Relaxed structures: CuAu(101) on Ta2O5(100) (B-type pentoxide structure)

The metal film is strained to fit the substrate, and the learned potential PET-MAD placed it. DFT then relaxed the substrate's upper half and the film's two nearest planes, with the rest of the film rigid.

The substrate's slab alone (40 O and 16 Ta atoms), relaxed in r2SCAN+rVV10:
56
Lattice="0 5.5122 0 -9.6915 0 0 0 0 31.3545" pbc="T T F"
O -9.545 0.429 5.5
O -4.699 0.429 5.5
O -4.989 3.185 5.5
O -0.143 3.185 5.5
O -7.133 0.17 6.339
O -2.287 0.17 6.339
Ta -5.923 1.677 6.302
Ta -1.078 1.677 6.302
O -7.401 2.927 6.341
O -2.555 2.927 6.341
Ta -8.612 4.433 6.303
Ta -3.766 4.433 6.303
O -5.333 1.773 8.095
O -0.487 1.773 8.095
O -9.205 4.529 8.094
O -4.359 4.529 8.094
O -7.547 0.889 9.439
O -2.701 0.889 9.439
O -6.991 3.645 9.439
O -2.145 3.645 9.439
Ta -6.042 2.117 9.828
Ta -1.196 2.117 9.828
Ta -8.495 4.873 9.827
Ta -3.649 4.873 9.827
O -5.196 0.32 10.637
O -0.35 0.32 10.637
O -9.341 3.076 10.637
O -4.495 3.076 10.637
O -6.918 2.011 11.747
O -2.073 2.011 11.747
O -7.619 4.767 11.747
O -2.773 4.767 11.747
Ta -6.072 0.215 12.556
Ta -1.227 0.215 12.556
Ta -8.465 2.971 12.556
Ta -3.619 2.971 12.556
O -9.414 1.443 12.945
O -4.568 1.443 12.945
O -5.123 4.199 12.945
O -0.277 4.199 12.945
O -6.782 0.555 14.289
O -1.936 0.555 14.289
O -7.755 3.311 14.288
O -2.909 3.311 14.288
O -4.978 2.155 16.042
O -0.132 2.155 16.042
O -9.556 4.912 16.042
O -4.71 4.912 16.042
Ta -6.189 0.65 16.079
Ta -1.344 0.65 16.079
Ta -8.346 3.406 16.079
Ta -3.5 3.406 16.079
O -7.412 1.897 16.882
O -2.566 1.897 16.882
O -7.122 4.653 16.882
O -2.276 4.653 16.882

The strained film alone (16 Au and 16 Cu atoms), relaxed in r2SCAN+rVV10:
32
Lattice="0 5.5122 0 -9.6915 0 0 0 0 31.3545" pbc="T T F"
Au -9.662 1.265 19.126
Au -7.239 2.643 19.126
Au -4.816 4.021 19.126
Au -2.393 5.399 19.126
Cu -4.877 1.343 19.21
Cu -2.454 2.721 19.21
Cu -0.031 4.099 19.21
Cu -7.3 5.477 19.21
Au -5.749 0.061 21.347
Cu -0.906 0.074 21.316
Au -3.326 1.439 21.347
Cu -8.175 1.452 21.316
Cu -5.752 2.83 21.316
Au -0.903 2.817 21.347
Au -8.172 4.195 21.347
Cu -3.329 4.208 21.316
Au -9.132 0.308 23.512
Cu -4.286 0.308 23.512
Au -6.709 1.686 23.512
Cu -1.863 1.686 23.512
Cu -9.132 3.064 23.512
Au -4.286 3.064 23.512
Cu -6.709 4.442 23.512
Au -1.863 4.442 23.512
Cu -7.662 0.556 25.728
Au -2.817 0.556 25.728
Cu -5.239 1.934 25.728
Au -0.394 1.934 25.728
Au -7.662 3.312 25.728
Cu -2.817 3.312 25.728
Au -5.239 4.69 25.728
Cu -0.394 4.69 25.728
